Relaxed structures from a DFT study of the hcp Ru(0001) / 3.5 N atoms per nm² / hcp Ru(0001) junction

They can include metastable forms and reference structures, such as a clean host or a free molecule. Learned potentials proposed many of the starting structures, and made any amorphous part.

The stack (N2Ru90), relaxed in r2SCAN under constraints:
92
Lattice="8.113 0 0 -4.0565 7.0261 0 0 0 33" pbc="T T F"
Ru 0 1.561 6.5
Ru 2.704 1.561 6.5
Ru 5.409 1.561 6.5
Ru -1.352 3.903 6.5
Ru 1.352 3.903 6.5
Ru 4.057 3.903 6.5
Ru -2.704 6.245 6.5
Ru 0 6.245 6.5
Ru 2.704 6.245 6.5
Ru 0 0 8.631
Ru 2.704 0 8.631
Ru 5.409 0 8.631
Ru -1.352 2.342 8.631
Ru 1.352 2.342 8.631
Ru 4.057 2.342 8.631
Ru -2.704 4.684 8.631
Ru 0 4.684 8.631
Ru 2.704 4.684 8.631
Ru 0.001 1.563 10.74
Ru -2.702 6.245 10.739
Ru 2.704 6.245 10.739
Ru 2.706 1.562 10.759
Ru 5.409 1.562 10.759
Ru -1.352 3.903 10.762
Ru 1.354 3.903 10.762
Ru 4.058 3.903 10.759
Ru 0.001 6.247 10.762
Ru 0.002 0 12.84
Ru 0.002 4.683 12.848
Ru 2.707 0.002 12.911
Ru 5.411 0.002 12.911
Ru 1.356 2.339 12.912
Ru 4.059 2.341 12.869
Ru 6.761 2.339 12.912
Ru 2.709 4.683 12.911
Ru 5.408 4.682 12.911
Ru 0.003 1.621 14.998
Ru -1.437 3.854 15.016
Ru 1.444 3.854 15.016
Ru -2.651 6.217 14.997
Ru 2.657 6.217 14.997
Ru 0.003 6.346 15.016
Ru 2.735 1.578 15.073
Ru 5.385 1.578 15.073
Ru 4.06 3.876 15.071
N 0.004 0.001 16.203
N 0.004 4.683 16.194
Ru 4.061 0.808 17.325
Ru 2.736 3.106 17.324
Ru 5.387 3.106 17.324
Ru 1.445 0.83 17.381
Ru 6.677 0.83 17.381
Ru 0.005 3.063 17.399
Ru 4.062 5.364 17.38
Ru -1.398 5.493 17.4
Ru 1.408 5.493 17.4
Ru 0.006 0.001 19.549
Ru 2.713 0.001 19.486
Ru 5.412 0.001 19.486
Ru -1.348 2.345 19.485
Ru 1.36 2.345 19.484
Ru 4.063 2.342 19.527
Ru -2.699 4.682 19.486
Ru 2.71 4.682 19.486
Ru 0.006 4.684 19.557
Ru 1.36 0.78 21.635
Ru 4.064 0.781 21.638
Ru 6.767 0.78 21.635
Ru 2.712 3.121 21.638
Ru 5.415 3.121 21.638
Ru 4.064 5.463 21.635
Ru 0.007 3.12 21.657
Ru -1.346 5.464 21.657
Ru 1.36 5.464 21.657
Ru 0.008 -0.001 23.766
Ru 2.713 -0.001 23.766
Ru 5.417 -0.001 23.766
Ru -1.344 2.341 23.766
Ru 1.36 2.341 23.766
Ru 4.065 2.341 23.766
Ru -2.696 4.683 23.766
Ru 0.008 4.683 23.766
Ru 2.713 4.683 23.766
Ru 1.36 0.78 25.897
Ru 4.065 0.78 25.897
Ru 6.769 0.78 25.897
Ru 0.008 3.122 25.897
Ru 2.713 3.122 25.897
Ru 5.417 3.122 25.897
Ru -1.344 5.464 25.897
Ru 1.36 5.464 25.897
Ru 4.065 5.464 25.897

The stack (N2Ru90), relaxed in r2SCAN under constraints:
92
Lattice="8.113 0 0 -4.0565 7.0261 0 0 0 33" pbc="T T F"
Ru 0 1.561 6.5
Ru 2.704 1.561 6.5
Ru 5.409 1.561 6.5
Ru -1.352 3.903 6.5
Ru 1.352 3.903 6.5
Ru 4.057 3.903 6.5
Ru -2.704 6.245 6.5
Ru 0 6.245 6.5
Ru 2.704 6.245 6.5
Ru 0 0 8.631
Ru 2.704 0 8.631
Ru 5.409 0 8.631
Ru -1.352 2.342 8.631
Ru 1.352 2.342 8.631
Ru 4.057 2.342 8.631
Ru -2.704 4.684 8.631
Ru 0 4.684 8.631
Ru 2.704 4.684 8.631
Ru 2.702 1.562 10.744
Ru 5.411 1.564 10.746
Ru 1.351 3.904 10.741
Ru -0.002 6.245 10.744
Ru 0 1.563 10.756
Ru -1.351 3.905 10.756
Ru 4.056 3.907 10.76
Ru -2.704 6.247 10.777
Ru 2.706 6.245 10.759
Ru 0.001 0.002 12.889
Ru 5.41 0.002 12.862
Ru -1.346 2.346 12.9
Ru 1.351 2.341 12.886
Ru 4.059 2.342 12.861
Ru -2.703 4.685 12.889
Ru -0.002 4.684 12.887
Ru 2.704 4.683 12.91
Ru -1.356 7.025 12.905
Ru 2.61 1.527 15.004
Ru 5.465 1.596 14.965
Ru 1.303 3.878 15.037
Ru 4.054 3.991 15.011
Ru -0.079 6.184 15.004
Ru 2.777 6.203 15.01
Ru 0.025 1.599 15.07
Ru -1.309 3.91 15.07
Ru -2.703 6.25 15.104
N 4.01 2.391 16.196
N 1.37 6.965 16.196
Ru 1.298 0.731 17.322
Ru -0.03 3.106 17.289
Ru -1.425 5.446 17.322
Ru 3.971 0.734 17.427
Ru 6.826 0.803 17.388
Ru 2.603 3.153 17.383
Ru 5.459 3.172 17.389
Ru 1.326 5.365 17.382
Ru 4.076 5.478 17.355
Ru 1.322 2.328 19.504
Ru 4.026 2.328 19.531
Ru 6.736 2.331 19.488
Ru -0.03 4.671 19.503
Ru 2.676 4.673 19.482
Ru 5.382 4.672 19.506
Ru -1.388 7.01 19.492
Ru 1.32 7.014 19.531
Ru 4.029 7.015 19.506
Ru 1.323 0.767 21.637
Ru 4.025 0.766 21.646
Ru 6.734 0.768 21.648
Ru -0.029 3.109 21.616
Ru 2.673 3.112 21.634
Ru 5.382 3.111 21.648
Ru 1.323 5.449 21.633
Ru -1.382 5.451 21.636
Ru 4.028 5.452 21.652
Ru 1.323 2.33 23.762
Ru 4.027 2.33 23.762
Ru 6.732 2.33 23.762
Ru -0.029 4.672 23.762
Ru 2.675 4.672 23.762
Ru 5.38 4.672 23.762
Ru -1.381 7.014 23.762
Ru 1.323 7.014 23.762
Ru 4.027 7.014 23.762
Ru 1.323 0.769 25.893
Ru 4.027 0.769 25.893
Ru 6.732 0.769 25.893
Ru -0.029 3.111 25.893
Ru 2.675 3.111 25.893
Ru 5.38 3.111 25.893
Ru -1.381 5.453 25.893
Ru 1.323 5.453 25.893
Ru 4.027 5.453 25.893

The stack (N2Ru90), relaxed in r2SCAN under constraints:
92
Lattice="8.113 0 0 -4.0565 7.0261 0 0 0 33" pbc="T T F"
Ru 0 1.561 6.5
Ru 2.704 1.561 6.5
Ru 5.409 1.561 6.5
Ru -1.352 3.903 6.5
Ru 1.352 3.903 6.5
Ru 4.057 3.903 6.5
Ru -2.704 6.245 6.5
Ru 0 6.245 6.5
Ru 2.704 6.245 6.5
Ru 0 0 8.631
Ru 2.704 0 8.631
Ru 5.409 0 8.631
Ru -1.352 2.342 8.631
Ru 1.352 2.342 8.631
Ru 4.057 2.342 8.631
Ru -2.704 4.684 8.631
Ru 0 4.684 8.631
Ru 2.704 4.684 8.631
Ru 0.002 1.56 10.753
Ru 2.702 1.56 10.753
Ru 5.409 1.562 10.753
Ru -1.353 3.902 10.753
Ru 1.352 3.899 10.762
Ru 4.057 3.902 10.753
Ru -2.704 6.248 10.753
Ru -0.004 6.247 10.761
Ru 2.708 6.247 10.761
Ru 0.011 0.007 12.896
Ru 2.693 0.007 12.896
Ru 5.408 0.003 12.876
Ru -1.345 2.338 12.897
Ru 1.352 2.33 12.897
Ru 4.049 2.338 12.897
Ru -2.705 4.694 12.897
Ru -0.001 4.684 12.875
Ru 2.705 4.684 12.875
Ru 5.408 1.542 15.003
Ru 1.352 3.85 15.006
Ru -1.335 3.913 15
Ru 4.038 3.913 15
Ru -0.047 6.272 15.003
Ru 2.751 6.272 15.003
Ru 0.014 1.553 15.052
Ru 2.69 1.553 15.052
Ru -2.705 6.262 15.053
N 1.352 5.465 16.326
N 5.408 3.124 16.355
Ru 0.037 0.022 17.26
Ru 2.666 0.022 17.26
Ru 1.352 2.299 17.261
Ru 5.408 0.073 17.396
Ru -1.245 2.28 17.379
Ru 3.948 2.28 17.379
Ru -0.063 4.647 17.397
Ru 2.767 4.647 17.397
Ru -2.705 4.808 17.38
Ru 1.352 0.779 19.52
Ru 4.051 0.776 19.485
Ru 6.765 0.776 19.485
Ru 0.005 3.119 19.485
Ru 2.698 3.119 19.485
Ru -1.353 5.469 19.486
Ru 4.056 5.469 19.486
Ru 5.408 3.121 19.552
Ru 1.352 5.464 19.56
Ru 0 0 21.637
Ru 2.703 0 21.637
Ru -1.351 2.34 21.632
Ru 1.351 2.34 21.637
Ru 4.054 2.34 21.632
Ru -2.705 4.686 21.632
Ru 5.408 0.002 21.656
Ru -0.003 4.682 21.656
Ru 2.706 4.682 21.656
Ru 1.351 0.779 23.76
Ru 4.056 0.779 23.76
Ru 6.76 0.779 23.76
Ru -0.001 3.121 23.76
Ru 2.704 3.121 23.76
Ru 5.408 3.121 23.76
Ru -1.353 5.463 23.76
Ru 1.351 5.463 23.76
Ru 4.056 5.463 23.76
Ru 1.351 2.341 25.891
Ru 4.056 2.341 25.891
Ru 6.76 2.341 25.891
Ru -0.001 4.683 25.891
Ru 2.704 4.683 25.891
Ru 5.408 4.683 25.891
Ru -1.353 7.025 25.891
Ru 1.351 7.025 25.891
Ru 4.056 7.025 25.891

The stack (N2Ru90), relaxed in r2SCAN under constraints:
92
Lattice="8.113 0 0 -4.0565 7.0261 0 0 0 33" pbc="T T F"
Ru 0 1.561 6.5
Ru 2.704 1.561 6.5
Ru 5.409 1.561 6.5
Ru -1.352 3.903 6.5
Ru 1.352 3.903 6.5
Ru 4.057 3.903 6.5
Ru -2.704 6.245 6.5
Ru 0 6.245 6.5
Ru 2.704 6.245 6.5
Ru 0 0 8.631
Ru 2.704 0 8.631
Ru 5.409 0 8.631
Ru -1.352 2.342 8.631
Ru 1.352 2.342 8.631
Ru 4.057 2.342 8.631
Ru -2.704 4.684 8.631
Ru 0 4.684 8.631
Ru 2.704 4.684 8.631
Ru 0.002 1.557 10.756
Ru 2.705 1.556 10.753
Ru 5.408 1.557 10.756
Ru -1.352 3.905 10.759
Ru 1.354 3.899 10.754
Ru 4.056 3.899 10.754
Ru 2.705 6.249 10.751
Ru -2.701 6.251 10.75
Ru -0.002 6.251 10.75
Ru 2.706 0.002 12.905
Ru 1.362 2.33 12.899
Ru 4.05 2.33 12.899
Ru 6.762 2.329 12.883
Ru 0.014 4.699 12.875
Ru 2.706 4.695 12.854
Ru 5.397 4.699 12.875
Ru 1.356 7.015 12.89
Ru 4.056 7.015 12.89
Ru 0.01 1.489 15.018
Ru 2.707 1.525 15.048
Ru 5.403 1.489 15.018
Ru 1.398 3.919 15.009
Ru 4.015 3.919 15.009
Ru -1.35 3.971 14.952
Ru -2.705 6.256 15.049
Ru 0.005 6.256 15.049
Ru 2.707 6.218 15.066
N 0.048 3.13 16.307
N 5.366 3.131 16.307
Ru -1.349 6.987 17.222
Ru 2.708 4.701 17.32
Ru 1.381 6.939 17.268
Ru 4.034 6.939 17.268
Ru 1.435 2.246 17.367
Ru 3.98 2.246 17.367
Ru 6.764 2.216 17.428
Ru -2.716 4.774 17.38
Ru 0.018 4.774 17.38
Ru 1.356 0.73 19.494
Ru 4.061 0.73 19.494
Ru 6.765 0.719 19.49
Ru 0.003 3.072 19.528
Ru 2.708 3.073 19.472
Ru 5.413 3.072 19.528
Ru -1.348 5.425 19.486
Ru 1.358 5.421 19.499
Ru 4.059 5.421 19.499
Ru 1.36 2.29 21.623
Ru 4.059 2.29 21.623
Ru 6.766 2.289 21.633
Ru 0.006 4.638 21.64
Ru 2.709 4.634 21.643
Ru 5.413 4.638 21.64
Ru -1.347 6.978 21.61
Ru 1.356 6.975 21.628
Ru 4.062 6.975 21.629
Ru 1.358 0.73 23.749
Ru 4.062 0.73 23.749
Ru 6.766 0.73 23.749
Ru 0.006 3.072 23.749
Ru 2.71 3.072 23.749
Ru 5.414 3.072 23.749
Ru -1.347 5.414 23.749
Ru 1.358 5.414 23.749
Ru 4.062 5.414 23.749
Ru 1.358 2.292 25.88
Ru 4.062 2.292 25.88
Ru 6.766 2.292 25.88
Ru 0.006 4.634 25.88
Ru 2.71 4.634 25.88
Ru 5.414 4.634 25.88
Ru -1.347 6.976 25.88
Ru 1.358 6.976 25.88
Ru 4.062 6.976 25.88

The stack (N2Ru90), relaxed in r2SCAN under constraints:
92
Lattice="8.113 0 0 -4.0565 7.0261 0 0 0 33" pbc="T T F"
Ru 0 1.561 6.5
Ru 2.704 1.561 6.5
Ru 5.409 1.561 6.5
Ru -1.352 3.903 6.5
Ru 1.352 3.903 6.5
Ru 4.057 3.903 6.5
Ru -2.704 6.245 6.5
Ru 0 6.245 6.5
Ru 2.704 6.245 6.5
Ru 0 0 8.631
Ru 2.704 0 8.631
Ru 5.409 0 8.631
Ru -1.352 2.342 8.631
Ru 1.352 2.342 8.631
Ru 4.057 2.342 8.631
Ru -2.704 4.684 8.631
Ru 0 4.684 8.631
Ru 2.704 4.684 8.631
Ru 0.003 1.562 10.749
Ru 2.703 6.24 10.748
Ru 2.704 1.564 10.751
Ru 5.405 1.565 10.754
Ru -1.354 3.901 10.759
Ru 1.353 3.902 10.751
Ru 4.056 3.901 10.755
Ru -2.706 6.246 10.755
Ru 0.003 6.246 10.755
Ru 2.708 0.008 12.884
Ru 5.422 0.006 12.878
Ru 8.096 0.005 12.872
Ru 1.353 2.346 12.899
Ru 4.052 2.343 12.909
Ru 6.763 2.331 12.886
Ru 0.009 4.681 12.887
Ru 2.699 4.683 12.899
Ru 5.399 4.682 12.896
Ru 0.008 1.551 15.047
Ru 2.692 1.58 15.019
Ru -1.352 3.804 15.009
Ru 1.375 3.887 15.039
Ru 4.024 3.889 15.029
Ru -2.789 6.306 14.984
Ru 0.089 6.294 15.004
Ru 5.411 1.551 15.053
Ru 2.705 6.244 15.07
N -1.354 5.478 16.132
Ru -1.273 2.264 17.214
Ru 1.355 2.334 17.237
Ru 3.97 2.296 17.185
Ru 2.675 4.696 17.208
Ru 5.336 4.718 17.235
Ru 1.374 7.008 17.233
Ru 8.083 0.014 17.258
Ru 2.7 0.096 17.282
Ru 0.1 4.648 17.256
N 5.395 3.109 18.348
Ru 0.023 1.539 19.435
Ru 1.358 3.894 19.426
Ru 0.005 6.24 19.425
Ru 2.701 6.237 19.404
Ru -2.713 6.276 19.446
Ru 5.406 1.453 19.473
Ru 2.675 1.552 19.454
Ru -1.274 3.943 19.471
Ru 3.96 3.937 19.492
Ru 1.345 2.329 21.592
Ru 4.048 2.326 21.605
Ru 6.764 2.328 21.601
Ru 0.004 4.678 21.602
Ru 2.69 4.685 21.613
Ru 5.402 4.687 21.594
Ru -1.359 7.021 21.583
Ru 1.349 7.006 21.607
Ru 4.053 7.022 21.59
Ru -0.004 1.553 23.711
Ru 2.7 1.553 23.711
Ru 5.405 1.553 23.711
Ru -1.356 3.896 23.711
Ru 1.348 3.896 23.711
Ru 4.053 3.896 23.711
Ru -2.708 6.238 23.711
Ru -0.004 6.238 23.711
Ru 2.7 6.238 23.711
Ru 1.348 2.334 25.842
Ru 4.053 2.334 25.842
Ru 6.757 2.334 25.842
Ru -0.004 4.676 25.842
Ru 2.7 4.676 25.842
Ru 5.405 4.676 25.842
Ru -1.356 7.018 25.842
Ru 1.348 7.018 25.842
Ru 4.053 7.018 25.842

The stack (N2Ru90), relaxed in r2SCAN under constraints:
92
Lattice="8.113 0 0 -4.0565 7.0261 0 0 0 33" pbc="T T F"
Ru 0 1.561 6.5
Ru 2.704 1.561 6.5
Ru 5.409 1.561 6.5
Ru -1.352 3.903 6.5
Ru 1.352 3.903 6.5
Ru 4.057 3.903 6.5
Ru -2.704 6.245 6.5
Ru 0 6.245 6.5
Ru 2.704 6.245 6.5
Ru 0 0 8.631
Ru 2.704 0 8.631
Ru 5.409 0 8.631
Ru -1.352 2.342 8.631
Ru 1.352 2.342 8.631
Ru 4.057 2.342 8.631
Ru -2.704 4.684 8.631
Ru 0 4.684 8.631
Ru 2.704 4.684 8.631
Ru -0.003 1.57 10.748
Ru 2.704 1.563 10.744
Ru 5.411 1.57 10.748
Ru -2.7 6.237 10.748
Ru -0.004 6.237 10.748
Ru -1.352 3.901 10.756
Ru 1.351 3.898 10.758
Ru 4.058 3.898 10.758
Ru 2.704 6.247 10.757
Ru 0.022 0.018 12.857
Ru 2.704 0.004 12.87
Ru 5.387 0.018 12.857
Ru -1.352 2.346 12.907
Ru 1.356 2.329 12.884
Ru 4.052 2.329 12.884
Ru -0.005 4.672 12.907
Ru 2.704 4.678 12.879
Ru 5.413 4.672 12.907
Ru 2.704 6.397 14.935
Ru 1.343 3.796 15.032
Ru 4.066 3.795 15.032
Ru -2.649 6.276 15.035
Ru -0.056 6.276 15.035
Ru 2.704 1.534 15.098
Ru 0.004 1.585 15.074
Ru 5.404 1.585 15.074
Ru -1.352 3.859 15.059
N 1.396 5.437 16.177
N 4.012 5.437 16.176
Ru 0.009 0.053 17.32
Ru 5.399 0.053 17.32
Ru 1.347 2.264 17.279
Ru 4.061 2.264 17.279
Ru 6.761 2.314 17.255
Ru -2.649 4.599 17.318
Ru -0.056 4.598 17.318
Ru -1.352 7.016 17.294
Ru 2.704 4.478 17.418
Ru 2.704 1.503 19.446
Ru -2.7 6.202 19.446
Ru -0.005 6.202 19.446
Ru -0.004 1.519 19.469
Ru 5.412 1.519 19.469
Ru -1.353 3.844 19.483
Ru 1.33 3.83 19.495
Ru 4.078 3.83 19.495
Ru 2.704 6.197 19.474
Ru 1.354 2.278 21.605
Ru 4.054 2.278 21.605
Ru 6.76 2.285 21.609
Ru -0.004 4.637 21.605
Ru 2.704 4.627 21.596
Ru 5.412 4.637 21.605
Ru -1.353 6.974 21.597
Ru 1.351 6.976 21.595
Ru 4.057 6.976 21.595
Ru -0.001 1.506 23.722
Ru 2.704 1.506 23.722
Ru 5.408 1.506 23.722
Ru -1.353 3.848 23.722
Ru 1.352 3.848 23.722
Ru 4.056 3.848 23.722
Ru -2.705 6.19 23.722
Ru -0.001 6.19 23.722
Ru 2.704 6.19 23.722
Ru 1.352 2.287 25.853
Ru 4.056 2.287 25.853
Ru 6.76 2.287 25.853
Ru -0.001 4.629 25.853
Ru 2.704 4.629 25.853
Ru 5.408 4.629 25.853
Ru -1.353 6.971 25.853
Ru 1.352 6.971 25.853
Ru 4.056 6.971 25.853

The stack (N2Ru90), relaxed in r2SCAN under constraints:
92
Lattice="8.113 0 0 -4.0565 7.0261 0 0 0 33" pbc="T T F"
Ru 0 1.561 6.5
Ru 2.704 1.561 6.5
Ru 5.409 1.561 6.5
Ru -1.352 3.903 6.5
Ru 1.352 3.903 6.5
Ru 4.057 3.903 6.5
Ru -2.704 6.245 6.5
Ru 0 6.245 6.5
Ru 2.704 6.245 6.5
Ru 0 0 8.631
Ru 2.704 0 8.631
Ru 5.409 0 8.631
Ru -1.352 2.342 8.631
Ru 1.352 2.342 8.631
Ru 4.057 2.342 8.631
Ru -2.704 4.684 8.631
Ru 0 4.684 8.631
Ru 2.704 4.684 8.631
Ru 0.012 1.569 10.74
Ru 5.397 1.569 10.74
Ru -1.352 3.914 10.736
Ru -2.696 6.241 10.735
Ru -0.008 6.241 10.735
Ru 2.704 6.233 10.74
Ru 2.704 1.566 10.753
Ru 1.354 3.902 10.754
Ru 4.054 3.902 10.754
Ru 2.704 0.008 12.924
Ru -1.352 2.414 12.855
Ru 1.379 2.357 12.912
Ru 4.029 2.357 12.912
Ru 0.006 4.68 12.923
Ru 2.704 4.652 12.912
Ru 5.402 4.68 12.923
Ru -3.995 6.99 12.855
Ru 1.29 6.99 12.855
N 6.761 0.781 14.028
Ru 2.704 1.602 15.084
Ru -1.352 3.846 15.077
Ru 1.386 3.882 15.083
Ru 4.022 3.882 15.083
Ru -2.755 6.273 15.076
Ru 0.05 6.273 15.076
Ru 0.081 1.608 15.174
Ru 5.327 1.608 15.174
Ru 2.704 6.151 15.173
N -1.352 5.465 16.246
Ru 5.426 0.012 17.317
Ru 8.095 0.012 17.317
Ru 2.704 0.108 17.339
Ru 6.761 2.322 17.317
Ru 1.368 2.353 17.304
Ru 4.04 2.353 17.304
Ru 0.094 4.632 17.34
Ru 5.314 4.632 17.34
Ru 2.704 4.666 17.303
Ru -0.001 1.56 19.441
Ru 5.409 1.56 19.441
Ru 2.704 6.247 19.44
Ru 2.704 1.57 19.478
Ru -1.353 3.895 19.461
Ru 1.359 3.899 19.478
Ru 4.049 3.899 19.478
Ru -2.711 6.248 19.462
Ru 0.006 6.248 19.462
Ru 2.704 0 21.593
Ru 5.412 0.003 21.595
Ru 8.109 0.003 21.595
Ru 1.347 2.34 21.601
Ru 4.06 2.34 21.601
Ru 6.76 2.338 21.596
Ru 0 4.684 21.593
Ru 2.704 4.688 21.601
Ru 5.408 4.684 21.593
Ru 0 1.561 23.718
Ru 2.704 1.561 23.718
Ru 5.408 1.561 23.718
Ru -1.353 3.903 23.718
Ru 1.352 3.903 23.718
Ru 4.056 3.903 23.718
Ru -2.705 6.245 23.718
Ru 0 6.245 23.718
Ru 2.704 6.245 23.718
Ru 0 0 25.849
Ru 2.704 0 25.849
Ru 5.408 0 25.849
Ru -1.353 2.342 25.849
Ru 1.352 2.342 25.849
Ru 4.056 2.342 25.849
Ru -2.705 4.684 25.849
Ru 0 4.684 25.849
Ru 2.704 4.684 25.849

The stack (N2Ru89), relaxed in r2SCAN under constraints:
91
Lattice="8.113 0 0 -4.0565 7.0261 0 0 0 33" pbc="T T F"
Ru 0 1.561 6.5
Ru 2.704 1.561 6.5
Ru 5.409 1.561 6.5
Ru -1.352 3.903 6.5
Ru 1.352 3.903 6.5
Ru 4.057 3.903 6.5
Ru -2.704 6.245 6.5
Ru 0 6.245 6.5
Ru 2.704 6.245 6.5
Ru 0 0 8.631
Ru 2.704 0 8.631
Ru 5.409 0 8.631
Ru -1.352 2.342 8.631
Ru 1.352 2.342 8.631
Ru 4.057 2.342 8.631
Ru -2.704 4.684 8.631
Ru 0 4.684 8.631
Ru 2.704 4.684 8.631
Ru 0.003 1.566 10.741
Ru 2.699 1.566 10.748
Ru 5.406 1.561 10.742
Ru -1.353 3.905 10.743
Ru 1.347 3.91 10.745
Ru 4.059 3.909 10.749
Ru -2.691 6.241 10.738
Ru -0.008 6.241 10.736
Ru 2.703 6.236 10.757
Ru 2.712 0.015 12.895
Ru -1.357 2.364 12.921
Ru 1.374 2.375 12.885
Ru 4.029 2.361 12.884
Ru 0.001 4.696 12.923
Ru 2.689 4.673 12.87
Ru 5.4 4.696 12.892
Ru -4.019 7.014 12.887
Ru 1.32 6.995 12.9
N 6.764 0.702 14.123
Ru 4.016 3.86 15.02
Ru -2.607 6.328 15.036
Ru 2.699 1.604 15.074
Ru 5.315 1.616 15.125
Ru 0.077 1.674 15.109
Ru 1.305 3.926 15.061
Ru -1.342 3.953 15.073
Ru -0.04 6.262 15.083
N 3.951 5.572 15.999
Ru -0.036 0.107 17.247
Ru -1.384 2.399 17.242
Ru 1.336 2.41 17.243
Ru -2.721 4.736 17.209
Ru -0.027 4.746 17.213
Ru 2.618 4.746 17.234
Ru 2.703 0.07 17.25
Ru 5.358 0.058 17.259
Ru 4.019 2.38 17.256
Ru -0.034 1.645 19.385
Ru 2.67 1.623 19.376
Ru 5.373 1.629 19.371
Ru -1.387 3.969 19.378
Ru 1.304 3.967 19.388
Ru 4.013 3.97 19.377
Ru -2.738 6.316 19.381
Ru -0.037 6.309 19.378
Ru 2.657 6.318 19.366
Ru -0.038 0.07 21.511
Ru 2.667 0.069 21.526
Ru 5.371 0.07 21.519
Ru 1.317 2.411 21.52
Ru 4.019 2.411 21.522
Ru 6.72 2.409 21.515
Ru -2.741 4.751 21.499
Ru -0.039 4.754 21.517
Ru 2.664 4.753 21.511
Ru -0.037 1.629 23.636
Ru 2.667 1.629 23.636
Ru 5.371 1.629 23.636
Ru -1.389 3.971 23.636
Ru 1.315 3.971 23.636
Ru 4.019 3.971 23.636
Ru -2.742 6.313 23.636
Ru -0.037 6.313 23.636
Ru 2.667 6.313 23.636
Ru -0.037 0.068 25.767
Ru 2.667 0.068 25.767
Ru 5.371 0.068 25.767
Ru -1.389 2.41 25.767
Ru 1.315 2.41 25.767
Ru 4.019 2.41 25.767
Ru -2.742 4.752 25.767
Ru -0.037 4.752 25.767
Ru 2.667 4.752 25.767

The stack (N2Ru89), relaxed in r2SCAN under constraints:
91
Lattice="8.113 0 0 -4.0565 7.0261 0 0 0 33" pbc="T T F"
Ru 0 1.561 6.5
Ru 2.704 1.561 6.5
Ru 5.409 1.561 6.5
Ru -1.352 3.903 6.5
Ru 1.352 3.903 6.5
Ru 4.057 3.903 6.5
Ru -2.704 6.245 6.5
Ru 0 6.245 6.5
Ru 2.704 6.245 6.5
Ru 0 0 8.631
Ru 2.704 0 8.631
Ru 5.409 0 8.631
Ru -1.352 2.342 8.631
Ru 1.352 2.342 8.631
Ru 4.057 2.342 8.631
Ru -2.704 4.684 8.631
Ru 0 4.684 8.631
Ru 2.704 4.684 8.631
Ru 0.001 1.563 10.745
Ru 2.708 1.558 10.739
Ru 5.406 1.558 10.739
Ru -1.354 3.902 10.75
Ru 1.355 3.902 10.749
Ru 4.057 3.902 10.742
Ru 0.001 6.244 10.747
Ru -2.7 6.24 10.751
Ru 2.701 6.24 10.751
Ru 1.365 2.34 12.888
Ru 4.058 2.335 12.889
Ru 6.751 2.34 12.888
Ru 0.001 4.685 12.881
Ru 2.708 4.681 12.909
Ru 5.408 4.681 12.909
Ru -4.055 7.023 12.862
Ru -1.353 7.022 12.911
Ru 1.356 7.022 12.91
Ru 0.002 1.626 14.983
Ru 2.722 1.56 15.043
Ru 5.396 1.56 15.043
Ru -1.344 3.89 15.024
Ru 1.348 3.89 15.024
Ru 4.059 3.877 15.026
Ru 0.002 6.237 15.028
Ru -2.679 6.234 15.055
Ru 2.683 6.234 15.055
N 0.002 0.095 16.098
Ru 2.784 0.008 17.184
Ru 5.336 0.008 17.184
Ru 1.357 2.335 17.19
Ru 4.06 2.302 17.173
Ru 6.763 2.335 17.19
Ru -2.586 4.597 17.162
Ru 2.592 4.598 17.162
Ru 0.003 4.668 17.188
N 4.06 5.5 18.142
Ru 2.702 1.556 19.334
Ru 5.42 1.556 19.334
Ru 4.061 3.871 19.334
Ru -2.664 6.277 19.346
Ru 2.672 6.278 19.346
Ru 0.004 1.566 19.369
Ru -1.315 3.875 19.362
Ru 1.323 3.875 19.362
Ru 0.004 6.241 19.352
Ru 0.005 0.009 21.485
Ru 2.718 0.005 21.507
Ru 5.405 0.005 21.507
Ru 1.359 2.333 21.502
Ru 4.062 2.337 21.509
Ru 6.765 2.333 21.502
Ru -2.695 4.681 21.508
Ru 0.005 4.682 21.492
Ru 2.705 4.681 21.508
Ru 0.006 1.559 23.616
Ru 2.71 1.559 23.616
Ru 5.415 1.559 23.616
Ru -1.346 3.901 23.616
Ru 1.358 3.901 23.616
Ru 4.062 3.901 23.616
Ru -2.698 6.243 23.616
Ru 0.006 6.243 23.616
Ru 2.71 6.243 23.616
Ru -1.346 2.34 25.747
Ru 1.358 2.34 25.747
Ru 4.062 2.34 25.747
Ru -2.698 4.682 25.747
Ru 0.006 4.682 25.747
Ru 2.71 4.682 25.747
Ru -4.051 7.024 25.747
Ru -1.346 7.024 25.747
Ru 1.358 7.024 25.747
